Relaxed structures from a DFT study of the reaction O-H* + Hf(NEtMe)4 → O-Hf(NEtMe)3* + HNEtMe (first ligand exchange) on hydroxylated wurtzite ZnO(10-10), with 3.0 terminal OH, 3.0 bridging OH and 3.0 H2O per nm²

They can include metastable forms and reference structures, such as a clean host or a free molecule. Learned potentials proposed many of the starting structures, and made any amorphous part.

A slab (H32O80Zn64), relaxed in r2SCAN+rVV10 with the first 88 atoms held:
176
Lattice="12.9027 0 0 0 10.3924 0 0 0 35" pbc="T T F"
H 1.854 4.167 6.003
H 8.318 4.17 6.008
H 1.847 9.373 6
H 8.319 9.37 6.009
H 6.069 4.037 6.57
H 12.515 4.037 6.569
H 6.075 9.238 6.571
H 12.517 9.236 6.568
O 1.286 4.003 6.761
O 5.088 4.026 6.765
O 7.744 4.007 6.762
O 11.533 4.026 6.764
O 1.282 9.206 6.76
O 5.092 9.226 6.764
O 7.747 9.205 6.763
O 11.533 9.224 6.76
H 4.942 3.122 7.176
H 11.389 3.121 7.174
H 4.946 8.321 7.171
H 11.388 8.32 7.169
H 1.544 2.453 7.562
H 7.999 2.456 7.565
H 1.546 7.647 7.561
H 8.002 7.651 7.565
O 4.84 1.925 8.349
O 11.291 1.925 8.347
Zn 1.596 5.087 8.326
Zn 8.048 5.091 8.327
O 4.841 7.121 8.347
O 11.292 7.121 8.347
Zn 1.595 10.286 8.326
Zn 8.048 10.287 8.33
Zn 4.858 0.016 8.387
Zn 11.307 0.016 8.384
O 1.598 1.899 8.387
O 8.049 1.902 8.39
Zn 4.857 5.212 8.388
Zn 11.308 5.212 8.388
O 1.599 7.095 8.386
O 8.051 7.097 8.39
Zn 3.285 2.573 9.286
Zn 6.37 2.577 9.334
Zn 9.738 2.574 9.288
Zn 12.822 2.575 9.333
O 3.223 4.545 9.29
O 9.675 4.546 9.292
Zn 3.287 7.769 9.285
Zn 6.372 7.772 9.333
Zn 9.739 7.77 9.288
Zn 12.823 7.772 9.332
O 3.223 9.742 9.289
O 9.676 9.742 9.292
O 0.008 4.541 9.365
O 6.46 4.542 9.366
O 0.007 9.737 9.365
O 6.46 9.737 9.367
O 3.217 1.942 11.145
O 9.669 1.943 11.146
O 3.217 7.139 11.144
O 9.669 7.139 11.147
O 0 1.941 11.18
O 6.451 1.942 11.181
Zn 0.002 5.164 11.217
Zn 3.221 5.161 11.169
Zn 6.453 5.164 11.218
Zn 9.673 5.161 11.171
O 0 7.138 11.18
O 6.451 7.138 11.181
Zn 0.001 10.359 11.217
Zn 3.221 10.357 11.169
Zn 6.452 10.36 11.218
Zn 9.673 10.357 11.171
Zn 1.617 2.58 12.08
Zn 4.825 2.575 12.082
Zn 8.068 2.58 12.08
Zn 11.278 2.576 12.082
O 1.624 4.546 12.136
O 4.824 4.545 12.131
O 8.075 4.546 12.136
O 11.277 4.545 12.131
Zn 1.617 7.776 12.079
Zn 4.826 7.771 12.081
Zn 8.068 7.777 12.08
Zn 11.279 7.772 12.082
O 1.623 9.742 12.136
O 4.824 9.74 12.131
O 8.075 9.743 12.136
O 11.276 9.74 12.132
O 1.598 1.963 13.952
O 4.842 1.959 13.956
O 8.049 1.963 13.952
O 11.294 1.959 13.956
Zn 1.608 5.19 13.989
Zn 4.84 5.183 13.984
Zn 8.059 5.19 13.99
Zn 11.292 5.183 13.984
O 1.598 7.159 13.951
O 4.842 7.155 13.956
O 8.049 7.159 13.952
O 11.294 7.156 13.956
Zn 1.609 10.387 13.989
Zn 4.841 10.38 13.984
Zn 8.059 10.387 13.99
Zn 11.293 10.379 13.985
Zn 3.217 2.583 14.876
Zn 6.449 2.58 14.915
Zn 9.669 2.583 14.876
Zn 12.9 2.58 14.916
O 0.002 4.558 14.928
O 3.221 4.556 14.903
O 6.453 4.558 14.928
O 9.673 4.556 14.902
Zn 3.217 7.779 14.876
Zn 6.448 7.776 14.915
Zn 9.669 7.779 14.875
Zn 12.901 7.777 14.916
O 0.003 9.754 14.928
O 3.222 9.752 14.903
O 6.453 9.754 14.927
O 9.673 9.752 14.903
O 3.21 1.959 16.724
O 9.661 1.959 16.723
Zn 3.3 5.19 16.749
Zn 9.751 5.191 16.748
O 3.21 7.155 16.723
O 9.662 7.155 16.723
Zn 3.299 10.386 16.749
Zn 9.751 10.387 16.749
O 6.446 1.964 16.792
O 12.897 1.964 16.793
Zn 6.383 5.187 16.787
Zn 12.835 5.187 16.787
O 6.446 7.16 16.792
O 12.898 7.16 16.793
Zn 6.383 10.384 16.786
Zn 12.834 10.384 16.787
Zn 4.814 2.632 17.698
Zn 11.265 2.633 17.699
O 1.619 4.514 17.692
O 4.832 4.541 17.733
O 8.07 4.514 17.691
O 11.283 4.541 17.733
Zn 4.814 7.829 17.699
Zn 11.266 7.829 17.699
O 1.619 9.71 17.691
O 4.832 9.737 17.733
O 8.07 9.71 17.692
O 11.284 9.737 17.733
Zn 1.62 2.507 17.76
Zn 8.072 2.508 17.759
Zn 1.621 7.704 17.759
Zn 8.072 7.704 17.759
H 1.67 5.07 18.515
H 8.121 5.072 18.514
H 1.669 10.266 18.515
H 8.12 10.267 18.515
H 4.731 0.542 18.911
H 11.183 0.542 18.911
H 4.731 5.739 18.911
H 11.182 5.739 18.911
O 1.928 1.421 19.322
O 4.585 1.446 19.321
O 8.38 1.423 19.322
O 11.036 1.446 19.321
O 1.929 6.62 19.323
O 4.585 6.642 19.321
O 8.379 6.618 19.322
O 11.036 6.642 19.322
H 3.604 1.457 19.517
H 10.054 1.456 19.514
H 3.603 6.654 19.515
H 10.054 6.654 19.516
H 1.353 1.581 20.076
H 7.808 1.584 20.078
H 1.358 6.782 20.078
H 7.805 6.779 20.076

A slab (C12H64HfN4O80Zn64), relaxed in r2SCAN+rVV10 with the first 88 atoms held:
225
Lattice="12.9027 0 0 0 10.3924 0 0 0 35" pbc="T T F"
H 1.854 4.167 6.003
H 8.318 4.17 6.008
H 1.847 9.373 6
H 8.319 9.37 6.008
H 6.069 4.037 6.57
H 12.515 4.037 6.569
H 6.075 9.238 6.571
H 12.517 9.236 6.568
O 1.286 4.003 6.761
O 5.088 4.026 6.765
O 7.744 4.007 6.762
O 11.533 4.026 6.764
O 1.282 9.206 6.76
O 5.092 9.226 6.764
O 7.747 9.205 6.763
O 11.533 9.224 6.76
H 4.942 3.122 7.176
H 11.389 3.121 7.174
H 4.946 8.321 7.171
H 11.388 8.32 7.169
H 1.544 2.453 7.562
H 7.999 2.456 7.565
H 1.546 7.647 7.561
H 8.002 7.651 7.565
O 4.84 1.925 8.349
O 11.291 1.925 8.347
Zn 1.596 5.087 8.326
Zn 8.048 5.091 8.327
O 4.841 7.121 8.347
O 11.292 7.121 8.347
Zn 1.595 10.286 8.326
Zn 8.048 10.287 8.33
Zn 4.858 0.016 8.387
Zn 11.307 0.016 8.384
O 1.598 1.899 8.387
O 8.049 1.902 8.39
Zn 4.857 5.212 8.388
Zn 11.308 5.212 8.388
O 1.599 7.095 8.386
O 8.051 7.097 8.39
Zn 3.285 2.573 9.286
Zn 6.37 2.577 9.334
Zn 9.738 2.574 9.288
Zn 12.822 2.575 9.333
O 3.223 4.545 9.29
O 9.675 4.546 9.292
Zn 3.287 7.769 9.285
Zn 6.372 7.772 9.333
Zn 9.739 7.77 9.288
Zn 12.823 7.772 9.332
O 3.223 9.742 9.289
O 9.676 9.742 9.292
O 0.008 4.541 9.365
O 6.46 4.542 9.366
O 0.007 9.737 9.365
O 6.46 9.737 9.367
O 3.217 1.942 11.145
O 9.669 1.943 11.146
O 3.217 7.139 11.144
O 9.669 7.139 11.147
O 0 1.941 11.18
O 6.451 1.942 11.181
Zn 0.002 5.164 11.217
Zn 3.221 5.161 11.169
Zn 6.453 5.164 11.218
Zn 9.673 5.161 11.171
O 0 7.138 11.18
O 6.451 7.138 11.181
Zn 0.001 10.359 11.217
Zn 3.221 10.357 11.169
Zn 6.452 10.36 11.218
Zn 9.673 10.357 11.171
Zn 1.617 2.58 12.08
Zn 4.825 2.575 12.082
Zn 8.068 2.58 12.08
Zn 11.278 2.576 12.082
O 1.624 4.546 12.136
O 4.824 4.545 12.131
O 8.075 4.546 12.136
O 11.277 4.545 12.131
Zn 1.617 7.776 12.079
Zn 4.826 7.771 12.081
Zn 8.068 7.777 12.08
Zn 11.279 7.772 12.082
O 1.623 9.742 12.136
O 4.824 9.74 12.131
O 8.075 9.743 12.136
O 11.276 9.74 12.132
O 8.05 7.152 13.941
O 1.606 1.964 13.956
O 4.837 1.965 13.959
O 8.049 1.964 13.951
O 11.294 1.961 13.956
Zn 1.618 5.191 13.994
Zn 4.829 5.172 13.999
Zn 8.048 5.185 13.993
Zn 11.294 5.182 13.984
O 4.831 7.145 13.956
O 1.615 7.158 13.957
O 11.295 7.153 13.951
Zn 1.618 10.384 13.989
Zn 4.841 10.383 13.979
Zn 8.06 10.39 13.985
Zn 11.287 10.382 13.979
Zn -0.001 2.58 14.906
Zn 3.22 2.607 14.881
Zn 6.449 2.582 14.918
Zn 9.667 2.582 14.874
O 0.007 4.556 14.932
O 6.448 4.555 14.936
O 9.674 4.552 14.895
Zn 0.004 7.775 14.894
Zn 3.229 7.753 14.921
Zn 6.444 7.772 14.898
Zn 9.662 7.779 14.859
O 3.229 9.728 14.886
O -0.001 9.753 14.906
O 6.455 9.752 14.909
O 9.672 9.752 14.901
O 3.21 4.579 14.963
Zn 9.742 0.001 16.743
O 3.219 1.949 16.716
O 9.663 1.965 16.726
Zn 9.737 5.184 16.737
O 9.663 7.148 16.703
Zn 3.327 10.373 16.719
O 6.464 1.938 16.784
O 12.883 1.973 16.789
Zn 3.309 5.197 16.842
Zn 6.359 5.204 16.806
Zn 12.832 5.186 16.783
O 0 7.151 16.769
O 3.218 7.157 16.799
O 6.461 7.165 16.753
Zn 6.4 10.357 16.771
Zn 12.823 10.39 16.758
Zn 11.259 7.844 17.632
O 1.622 9.745 17.607
Zn 1.625 2.455 17.735
Zn 4.834 2.603 17.688
Zn 11.26 2.636 17.707
O 4.84 4.494 17.738
O 8.069 4.515 17.69
O 11.278 4.549 17.74
Zn 1.631 7.746 17.724
O 4.845 9.736 17.722
O 8.081 9.695 17.692
O 11.283 9.746 17.723
Zn 8.068 2.512 17.759
O 1.588 4.495 17.769
Zn 8.064 7.676 17.75
Zn 4.867 7.813 17.82
H 1.672 10.298 18.441
H 8.139 5.077 18.508
H 8.122 10.242 18.517
H 1.528 4.826 18.687
H 4.755 0.498 18.848
H 11.175 5.721 18.825
H 11.175 0.534 18.9
H 4.931 5.862 19.108
O 1.936 1.313 19.278
O 4.609 1.393 19.305
O 8.387 1.435 19.33
O 11.023 1.434 19.322
O 8.428 6.624 19.324
O 11.077 6.632 19.265
O 4.969 6.785 19.418
H 3.627 1.391 19.483
H 10.034 1.445 19.505
H 10.106 6.672 19.512
H 0.241 7.192 19.545
O 1.21 7.268 19.557
H 0.186 3.265 19.906
H 3.014 3.735 19.851
H 1.34 1.46 20.018
H 7.738 6.72 19.988
H 7.815 1.601 20.083
H 2.777 9.175 20.178
H 3.989 7.206 20.547
H 11.505 8.739 20.748
H 0.284 9.24 20.679
H 4.442 9.407 20.701
C 2.763 4.132 20.846
C 0.379 3.617 20.937
N 1.405 4.634 20.961
H 3.494 4.939 21.022
C 3.447 9.094 21.037
H 11.656 5.038 21.053
H 11.188 3.363 21.379
N 3.519 7.655 21.406
C 12.391 8.95 21.372
H 0.717 2.729 21.503
C 11.973 4.106 21.528
H 2.98 3.34 21.579
Hf 1.531 6.577 21.619
H 11.897 0.633 21.651
H 2.86 0.619 21.793
N 12.807 7.737 22.078
H 5.455 7.935 22.209
C 2.964 9.989 22.161
C 12.064 10.142 22.27
C 4.517 7.435 22.473
H 1.99 9.66 22.53
H 12.081 4.287 22.6
H 4.706 6.368 22.573
H 10.833 7.162 22.586
H 11.157 9.977 22.853
H 3.662 10.009 22.999
H 12.877 10.353 22.97
C 11.816 7.324 23.058
H 1.654 3.942 23.379
H 4.163 7.809 23.431
H 12.12 6.391 23.53
N 1.844 6.003 23.586
H 4.081 4.319 23.771
H 11.68 8.067 23.854
C 1.971 4.663 24.136
H 1.681 7.999 24.225
C 3.378 4.296 24.607
C 1.866 7.004 24.638
H 3.391 3.289 25.032
H 1.275 4.55 24.985
H 2.822 7.044 25.179
H 3.741 4.983 25.374
H 1.083 6.811 25.387

A slab (C12H64HfN4O80Zn64), relaxed in r2SCAN+rVV10 with the first 88 atoms held:
225
Lattice="12.9027 0 0 0 10.3924 0 0 0 35" pbc="T T F"
H 1.854 4.167 6.003
H 8.318 4.17 6.008
H 1.847 9.373 6
H 8.319 9.37 6.008
H 6.069 4.037 6.57
H 12.515 4.037 6.569
H 6.075 9.238 6.571
H 12.517 9.236 6.568
O 1.286 4.003 6.761
O 5.088 4.026 6.765
O 7.744 4.007 6.762
O 11.533 4.026 6.764
O 1.282 9.206 6.76
O 5.092 9.226 6.764
O 7.747 9.205 6.763
O 11.533 9.224 6.76
H 4.942 3.122 7.176
H 11.389 3.121 7.174
H 4.946 8.321 7.171
H 11.388 8.32 7.169
H 1.544 2.453 7.562
H 7.999 2.456 7.565
H 1.546 7.647 7.561
H 8.002 7.651 7.565
O 4.84 1.925 8.349
O 11.291 1.925 8.347
Zn 1.596 5.087 8.326
Zn 8.048 5.091 8.327
O 4.841 7.121 8.347
O 11.292 7.121 8.347
Zn 1.595 10.286 8.326
Zn 8.048 10.287 8.33
Zn 4.858 0.016 8.387
Zn 11.307 0.016 8.384
O 1.598 1.899 8.387
O 8.049 1.902 8.39
Zn 4.857 5.212 8.388
Zn 11.308 5.212 8.388
O 1.599 7.095 8.386
O 8.051 7.097 8.39
Zn 3.285 2.573 9.286
Zn 6.37 2.577 9.334
Zn 9.738 2.574 9.288
Zn 12.822 2.575 9.333
O 3.223 4.545 9.29
O 9.675 4.546 9.292
Zn 3.287 7.769 9.285
Zn 6.372 7.772 9.333
Zn 9.739 7.77 9.288
Zn 12.823 7.772 9.332
O 3.223 9.742 9.289
O 9.676 9.742 9.292
O 0.008 4.541 9.365
O 6.46 4.542 9.366
O 0.007 9.737 9.365
O 6.46 9.737 9.367
O 3.217 1.942 11.145
O 9.669 1.943 11.146
O 3.217 7.139 11.144
O 9.669 7.139 11.147
O 0 1.941 11.18
O 6.451 1.942 11.181
Zn 0.002 5.164 11.217
Zn 3.221 5.161 11.169
Zn 6.453 5.164 11.218
Zn 9.673 5.161 11.171
O 0 7.138 11.18
O 6.451 7.138 11.181
Zn 0.001 10.359 11.217
Zn 3.221 10.357 11.169
Zn 6.452 10.36 11.218
Zn 9.673 10.357 11.171
Zn 1.617 2.58 12.08
Zn 4.825 2.575 12.082
Zn 8.068 2.58 12.08
Zn 11.278 2.576 12.082
O 1.624 4.546 12.136
O 4.824 4.545 12.131
O 8.075 4.546 12.136
O 11.277 4.545 12.131
Zn 1.617 7.776 12.079
Zn 4.826 7.771 12.081
Zn 8.068 7.777 12.08
Zn 11.279 7.772 12.082
O 1.623 9.742 12.136
O 4.824 9.74 12.131
O 8.075 9.743 12.136
O 11.276 9.74 12.132
O 8.054 7.153 13.941
O 1.604 1.963 13.954
O 4.835 1.968 13.961
O 8.044 1.965 13.952
O 11.287 1.959 13.953
Zn 1.621 5.193 13.994
Zn 4.832 5.175 13.997
Zn 8.048 5.186 13.993
Zn 11.296 5.182 13.984
O 4.832 7.147 13.954
O 1.616 7.16 13.961
O 11.298 7.153 13.954
Zn 1.614 10.383 13.988
Zn 4.84 10.386 13.978
Zn 8.059 10.391 13.985
Zn 11.284 10.38 13.979
Zn 3.216 2.607 14.881
Zn 6.446 2.584 14.923
Zn 9.662 2.581 14.874
Zn 12.897 2.583 14.895
O 0.011 4.559 14.934
O 6.448 4.557 14.938
O 9.674 4.551 14.893
Zn 0.005 7.77 14.906
Zn 3.232 7.757 14.921
Zn 6.447 7.778 14.892
Zn 9.666 7.778 14.865
O 3.227 9.731 14.883
O 12.898 9.747 14.902
O 6.453 9.757 14.911
O 9.669 9.751 14.902
O 3.214 4.58 14.961
O 3.204 1.955 16.721
O 9.653 1.957 16.723
Zn 9.737 5.187 16.734
O 6.465 7.171 16.744
O 9.67 7.151 16.71
Zn 3.311 10.377 16.714
Zn 9.739 10.384 16.748
O 6.451 1.949 16.794
O 12.869 1.967 16.769
Zn 3.327 5.204 16.834
Zn 6.363 5.21 16.807
Zn 12.839 5.185 16.788
O 0.008 7.148 16.785
O 3.234 7.163 16.801
Zn 6.396 10.368 16.772
Zn 12.814 10.381 16.752
O 1.614 9.73 17.595
Zn 1.602 2.458 17.722
Zn 4.817 2.619 17.69
Zn 11.251 2.63 17.692
O 8.072 4.517 17.688
O 11.279 4.541 17.727
Zn 1.643 7.739 17.737
Zn 11.264 7.83 17.661
O 8.073 9.696 17.694
O 11.28 9.736 17.728
O 4.835 9.759 17.721
Zn 8.064 2.515 17.762
O 1.609 4.496 17.769
O 4.847 4.509 17.755
Zn 8.063 7.675 17.751
Zn 4.878 7.834 17.812
H 1.632 10.297 18.427
H 8.139 5.087 18.504
H 8.119 10.241 18.52
H 1.595 4.857 18.674
H 4.709 0.502 18.829
H 11.167 5.694 18.833
H 11.184 0.533 18.898
H 5.011 5.92 19.119
O 1.807 1.28 19.255
O 4.546 1.394 19.298
O 8.395 1.438 19.331
O 11.038 1.436 19.317
O 8.401 6.612 19.321
O 11.065 6.6 19.282
O 5.059 6.843 19.425
H 3.571 1.382 19.473
H 10.051 1.449 19.506
H 10.095 6.64 19.524
H 0.339 7.166 19.616
O 1.309 7.215 19.577
H 1.176 1.42 19.968
H 0.08 3.591 19.985
H 7.679 6.703 19.953
H 7.839 1.611 20.095
H 2.828 9.192 20.114
H 2.578 3.256 20.181
H 4.084 7.294 20.597
H 11.505 8.704 20.642
H 0.266 9.27 20.661
H 4.463 9.533 20.677
H 4.133 5.111 20.83
C 0.145 4.072 20.978
H 12.245 4.814 21.015
C 3.475 9.182 20.995
C 2.512 3.717 21.177
N 1.437 4.685 21.208
C 12.359 8.915 21.309
H 4.641 3.546 21.436
N 3.609 7.767 21.432
C 3.864 4.308 21.522
H 11.733 0.551 21.686
H 2.81 0.712 21.662
H 12.826 3.291 21.722
Hf 1.638 6.658 21.708
H 2.287 2.885 21.87
N 12.796 7.69 21.967
C 2.913 10.096 22.064
H 5.513 8.214 22.239
H 10.833 6.967 22.262
C 11.954 10.04 22.259
H 1.924 9.764 22.388
H 3.879 4.693 22.543
C 4.609 7.658 22.514
H 4.875 6.614 22.654
C 11.769 7.121 22.822
H 11.059 9.784 22.827
H 3.56 10.152 22.94
H 12.75 10.264 22.974
H 12.09 6.151 23.209
H 4.218 8.041 23.453
N 1.893 6.357 23.743
H 11.539 7.752 23.69
H 1.966 4.282 23.751
H 1.459 8.378 24.116
C 2.007 5.103 24.47
H 4.167 5.109 24.727
C 1.76 7.477 24.656
H 1.129 4.981 25.129
H 2.686 7.713 25.199
C 3.265 4.966 25.327
H 0.986 7.281 25.416
H 3.313 3.973 25.78
H 3.284 5.698 26.136

A slab (C12H64HfN4O80Zn64), relaxed in r2SCAN+rVV10 with the first 88 atoms held:
225
Lattice="12.9027 0 0 0 10.3924 0 0 0 35" pbc="T T F"
H 1.854 4.167 6.003
H 8.318 4.17 6.008
H 1.847 9.373 6
H 8.319 9.37 6.008
H 6.069 4.037 6.57
H 12.515 4.037 6.569
H 6.075 9.238 6.571
H 12.517 9.236 6.568
O 1.286 4.003 6.761
O 5.088 4.026 6.765
O 7.744 4.007 6.762
O 11.533 4.026 6.764
O 1.282 9.206 6.76
O 5.092 9.226 6.764
O 7.747 9.205 6.763
O 11.533 9.224 6.76
H 4.942 3.122 7.176
H 11.389 3.121 7.174
H 4.946 8.321 7.171
H 11.388 8.32 7.169
H 1.544 2.453 7.562
H 7.999 2.456 7.565
H 1.546 7.647 7.561
H 8.002 7.651 7.565
O 4.84 1.925 8.349
O 11.291 1.925 8.347
Zn 1.596 5.087 8.326
Zn 8.048 5.091 8.327
O 4.841 7.121 8.347
O 11.292 7.121 8.347
Zn 1.595 10.286 8.326
Zn 8.048 10.287 8.33
Zn 4.858 0.016 8.387
Zn 11.307 0.016 8.384
O 1.598 1.899 8.387
O 8.049 1.902 8.39
Zn 4.857 5.212 8.388
Zn 11.308 5.212 8.388
O 1.599 7.095 8.386
O 8.051 7.097 8.39
Zn 3.285 2.573 9.286
Zn 6.37 2.577 9.334
Zn 9.738 2.574 9.288
Zn 12.822 2.575 9.333
O 3.223 4.545 9.29
O 9.675 4.546 9.292
Zn 3.287 7.769 9.285
Zn 6.372 7.772 9.333
Zn 9.739 7.77 9.288
Zn 12.823 7.772 9.332
O 3.223 9.742 9.289
O 9.676 9.742 9.292
O 0.008 4.541 9.365
O 6.46 4.542 9.366
O 0.007 9.737 9.365
O 6.46 9.737 9.367
O 3.217 1.942 11.145
O 9.669 1.943 11.146
O 3.217 7.139 11.144
O 9.669 7.139 11.147
O 0 1.941 11.18
O 6.451 1.942 11.181
Zn 0.002 5.164 11.217
Zn 3.221 5.161 11.169
Zn 6.453 5.164 11.218
Zn 9.673 5.161 11.171
O 0 7.138 11.18
O 6.451 7.138 11.181
Zn 0.001 10.359 11.217
Zn 3.221 10.357 11.169
Zn 6.452 10.36 11.218
Zn 9.673 10.357 11.171
Zn 1.617 2.58 12.08
Zn 4.825 2.575 12.082
Zn 8.068 2.58 12.08
Zn 11.278 2.576 12.082
O 1.624 4.546 12.136
O 4.824 4.545 12.131
O 8.075 4.546 12.136
O 11.277 4.545 12.131
Zn 1.617 7.776 12.079
Zn 4.826 7.771 12.081
Zn 8.068 7.777 12.08
Zn 11.279 7.772 12.082
O 1.623 9.742 12.136
O 4.824 9.74 12.131
O 8.075 9.743 12.136
O 11.276 9.74 12.132
O 8.051 7.154 13.942
O 1.606 1.964 13.954
O 4.837 1.966 13.96
O 8.047 1.965 13.952
O 11.292 1.959 13.955
Zn 1.621 5.193 13.991
Zn 4.836 5.175 13.995
Zn 8.046 5.187 13.992
Zn 11.289 5.185 13.979
O 4.833 7.149 13.956
O 1.615 7.161 13.959
O 11.296 7.156 13.954
Zn 1.617 10.385 13.988
Zn 4.839 10.385 13.981
Zn 8.058 10.39 13.986
Zn 11.288 10.38 13.981
Zn 3.219 2.604 14.884
Zn 6.448 2.585 14.922
Zn 9.666 2.58 14.876
Zn 12.901 2.576 14.906
O 0.005 4.553 14.915
O 3.215 4.577 14.948
O 6.449 4.559 14.941
O 9.672 4.551 14.892
Zn 0.005 7.779 14.899
Zn 3.231 7.761 14.918
Zn 6.446 7.775 14.901
Zn 9.662 7.78 14.864
O 3.226 9.735 14.894
O 0.002 9.755 14.913
O 6.453 9.755 14.914
O 9.67 9.753 14.901
O 3.208 1.95 16.722
O 9.661 1.962 16.727
Zn 9.73 5.184 16.733
O 9.666 7.148 16.707
Zn 3.314 10.374 16.73
Zn 9.741 10.389 16.745
O 6.459 1.945 16.789
O 12.887 1.969 16.787
Zn 3.326 5.209 16.816
Zn 6.36 5.21 16.813
Zn 12.823 5.189 16.756
O 0.003 7.155 16.774
O 3.228 7.169 16.795
O 6.463 7.171 16.757
Zn 6.395 10.363 16.776
Zn 12.827 10.385 16.767
Zn 1.619 2.474 17.744
Zn 4.826 2.615 17.688
Zn 11.261 2.625 17.707
O 1.595 4.509 17.719
O 4.837 4.506 17.743
O 8.07 4.516 17.694
O 11.279 4.538 17.72
Zn 1.636 7.73 17.737
Zn 11.26 7.838 17.651
O 1.617 9.729 17.651
O 8.077 9.697 17.694
O 11.281 9.742 17.723
O 4.839 9.751 17.731
Zn 8.067 2.512 17.762
Zn 8.066 7.677 17.757
Zn 4.871 7.826 17.822
H 8.141 5.08 18.512
H 8.122 10.244 18.519
H 1.663 10.311 18.467
H 1.564 4.944 18.59
H 4.738 0.515 18.849
H 11.167 5.682 18.796
H 11.181 0.531 18.908
H 4.92 5.904 19.142
O 1.904 1.342 19.294
O 4.594 1.41 19.307
O 8.393 1.436 19.333
O 11.033 1.432 19.329
O 8.427 6.62 19.328
O 11.084 6.591 19.252
O 4.975 6.83 19.437
H 3.616 1.414 19.496
H 10.046 1.445 19.513
H 10.12 6.639 19.515
H 0.326 6.832 19.483
O 1.291 6.957 19.503
H 1.302 1.492 20.028
H 2.668 3.757 19.995
H 7.735 6.722 19.99
H 7.822 1.603 20.087
H 0.125 3.357 20.124
H 0.131 8.995 20.141
H 2.443 9.114 20.174
H 3.95 7.284 20.56
H 11.348 8.862 20.643
H 4.049 9.634 20.709
C 2.586 4.169 21.013
C 12.38 8.954 21.014
C 3.138 9.109 21.011
H 3.326 4.986 21.059
C 0.228 3.648 21.189
H 11.498 5.058 21.185
N 1.257 4.643 21.338
N 3.448 7.717 21.402
H 11.016 3.383 21.501
H 12.453 9.928 21.519
H 0.51 2.723 21.728
H 2.943 3.389 21.705
C 11.785 4.134 21.691
Hf 1.468 6.628 21.715
H 2.684 9.652 21.844
H 5.459 5.91 21.852
N 12.733 7.845 21.884
H 5.299 8.385 22.119
H 10.775 7.278 22.387
C 4.487 7.731 22.462
H 11.822 4.33 22.765
C 5.04 6.353 22.758
C 11.699 7.613 22.888
H 4.269 5.694 23.159
H 10.881 9.616 23.185
H 4.06 8.181 23.361
H 5.836 6.428 23.5
H 12.026 6.789 23.529
N 1.763 6.413 23.748
H 2.109 4.367 23.791
C 11.365 8.824 23.758
H 1.744 8.498 24.023
H 12.266 9.237 24.216
C 1.971 5.186 24.502
C 1.796 7.578 24.613
H 10.681 8.53 24.557
H 12.794 4.722 24.889
H 2.901 5.26 25.092
H 2.718 7.614 25.215
H 0.952 7.61 25.316
C 0.826 4.823 25.445
H 1.03 3.873 25.944
H 0.68 5.576 26.221
